Relaxed crystal structures

VMnAu2 (P4mm), relaxed in r2SCAN:
{"group": "P4mm", "cell": {"a": 3.347, "c": 5.803}, "sites": [["Mn", "1a", 0, 0, 0], ["V", "1b", 0.5, 0.5, 0.2441], ["Au", "1a", 0, 0, 0.4841], ["Au", "1b", 0.5, 0.5, 0.7626]]}

Mn2IrAu (P4/nmm), relaxed in r2SCAN:
{"group": "P4/nmm", "origin": 2, "cell": {"a": 2.83, "c": 14.974}, "sites": [["Au", "2c", 0.25, 0.25, 0.0748], ["Mn", "2c", 0.25, 0.25, 0.7946], ["Ir", "2c", 0.25, 0.25, 0.322], ["Mn", "2c", 0.25, 0.25, 0.5654]]}

Mn2RhAu (P4/nmm), relaxed in r2SCAN:
{"group": "P4/nmm", "origin": 2, "cell": {"a": 3.157, "c": 12.159}, "sites": [["Au", "2c", 0.25, 0.25, 0.0767], ["Mn", "2c", 0.25, 0.25, 0.7965], ["Rh", "2c", 0.25, 0.25, 0.324], ["Mn", "2c", 0.25, 0.25, 0.5582]]}

Mn2CoAu (P4/nmm), relaxed in r2SCAN:
{"group": "P4/nmm", "origin": 2, "cell": {"a": 3.031, "c": 12.271}, "sites": [["Au", "2c", 0.25, 0.25, 0.0821], ["Mn", "2c", 0.25, 0.25, 0.7833], ["Co", "2c", 0.25, 0.25, 0.3272], ["Mn", "2c", 0.25, 0.25, 0.5612]]}

Mn5Rh4Au4Si (Cmmm), relaxed in r2SCAN:
{"group": "Cmmm", "cell": {"a": 24.977, "b": 4.093, "c": 4.074}, "sites": [["Si", "2a", 0, 0, 0], ["Mn", "2c", 0.5, 0, 0.5], ["Rh", "4g", 0.439, 0, 0], ["Rh", "4h", 0.0611, 0, 0.5], ["Mn", "4g", 0.1306, 0, 0], ["Mn", "4h", 0.3702, 0, 0.5], ["Au", "4g", 0.2934, 0, 0], ["Au", "4h", 0.2059, 0, 0.5]]}

Mn5Co2Rh2Au4Si (Cmmm), relaxed in r2SCAN:
{"group": "Cmmm", "cell": {"a": 21.981, "b": 4.306, "c": 4.266}, "sites": [["Si", "2a", 0, 0, 0], ["Mn", "2c", 0.5, 0, 0.5], ["Co", "4g", 0.4372, 0, 0], ["Rh", "4h", 0.0634, 0, 0.5], ["Mn", "4g", 0.1289, 0, 0], ["Mn", "4h", 0.3703, 0, 0.5], ["Au", "4g", 0.2961, 0, 0], ["Au", "4h", 0.2045, 0, 0.5]]}

Mn5Co4Au4Sn (Cmmm), relaxed in r2SCAN:
{"group": "Cmmm", "cell": {"a": 21.944, "b": 4.289, "c": 4.288}, "sites": [["Sn", "2a", 0, 0, 0], ["Mn", "2c", 0.5, 0, 0.5], ["Co", "4g", 0.431, 0, 0], ["Co", "4h", 0.069, 0, 0.5], ["Mn", "4g", 0.1294, 0, 0], ["Mn", "4h", 0.3711, 0, 0.5], ["Au", "4g", 0.2957, 0, 0], ["Au", "4h", 0.2039, 0, 0.5]]}

Mn11Co3Au6 (P4mm), relaxed in r2SCAN:
{"group": "P4mm", "cell": {"a": 3.171, "c": 29.386}, "sites": [["Au", "1a", 0, 0, 0], ["Mn", "1b", 0.5, 0.5, 0.0518], ["Co", "1a", 0, 0, 0.0965], ["Mn", "1b", 0.5, 0.5, 0.1422], ["Co", "1a", 0, 0, 0.1885], ["Mn", "1b", 0.5, 0.5, 0.2325], ["Au", "1a", 0, 0, 0.2861], ["Mn", "1b", 0.5, 0.5, 0.3388], ["Mn", "1a", 0, 0, 0.3861], ["Au", "1b", 0.5, 0.5, 0.4381], ["Mn", "1a", 0, 0, 0.4902], ["Mn", "1b", 0.5, 0.5, 0.5371], ["Au", "1a", 0, 0, 0.5892], ["Mn", "1b", 0.5, 0.5, 0.6412], ["Mn", "1a", 0, 0, 0.6884], ["Au", "1b", 0.5, 0.5, 0.7411], ["Mn", "1a", 0, 0, 0.7943], ["Co", "1b", 0.5, 0.5, 0.8392], ["Mn", "1a", 0, 0, 0.885], ["Au", "1b", 0.5, 0.5, 0.9364]]}

Mn5Rh4Au4Sn (Cmmm), relaxed in r2SCAN:
{"group": "Cmmm", "cell": {"a": 21.992, "b": 4.454, "c": 4.454}, "sites": [["Sn", "2a", 0, 0, 0], ["Mn", "2c", 0.5, 0, 0.5], ["Rh", "4g", 0.4298, 0, 0], ["Rh", "4h", 0.0702, 0, 0.5], ["Mn", "4g", 0.1381, 0, 0], ["Mn", "4h", 0.3632, 0, 0.5], ["Au", "4g", 0.2926, 0, 0], ["Au", "4h", 0.2071, 0, 0.5]]}

Mn5Rh4Au4Sn (Pmmn), relaxed in r2SCAN:
{"group": "Pmmn", "origin": 2, "cell": {"a": 4.368, "b": 4.364, "c": 22.893}, "sites": [["Rh", "2b", 0.25, 0.75, 0.0003], ["Sn", "2a", 0.25, 0.25, 0.0696], ["Mn", "2a", 0.25, 0.25, 0.9293], ["Rh", "2b", 0.25, 0.75, 0.139], ["Rh", "2b", 0.25, 0.75, 0.8621], ["Mn", "2a", 0.25, 0.25, 0.2051], ["Mn", "2a", 0.25, 0.25, 0.7959], ["Rh", "2b", 0.25, 0.75, 0.276], ["Au", "2b", 0.25, 0.75, 0.7267], ["Mn", "2a", 0.25, 0.25, 0.3453], ["Mn", "2a", 0.25, 0.25, 0.6547], ["Au", "2b", 0.25, 0.75, 0.4146], ["Au", "2b", 0.25, 0.75, 0.5815], ["Au", "2a", 0.25, 0.25, 0.4999]]}

Mn5Rh4Au4Sn (P4/nmm), relaxed in r2SCAN:
{"group": "P4/nmm", "origin": 2, "cell": {"a": 4.458, "c": 21.959}, "sites": [["Rh", "2a", 0.75, 0.25, 0], ["Sn", "2c", 0.25, 0.25, 0.0706], ["Mn", "2c", 0.25, 0.25, 0.9283], ["Rh", "4f", 0.75, 0.25, 0.1406], ["Mn", "2c", 0.25, 0.25, 0.2087], ["Mn", "2c", 0.25, 0.25, 0.7924], ["Au", "4f", 0.75, 0.25, 0.2778], ["Au", "2c", 0.25, 0.25, 0.3631], ["Au", "2c", 0.25, 0.25, 0.6367], ["Mn", "4f", 0.75, 0.25, 0.4338], ["Rh", "2c", 0.25, 0.25, 0.5]]}
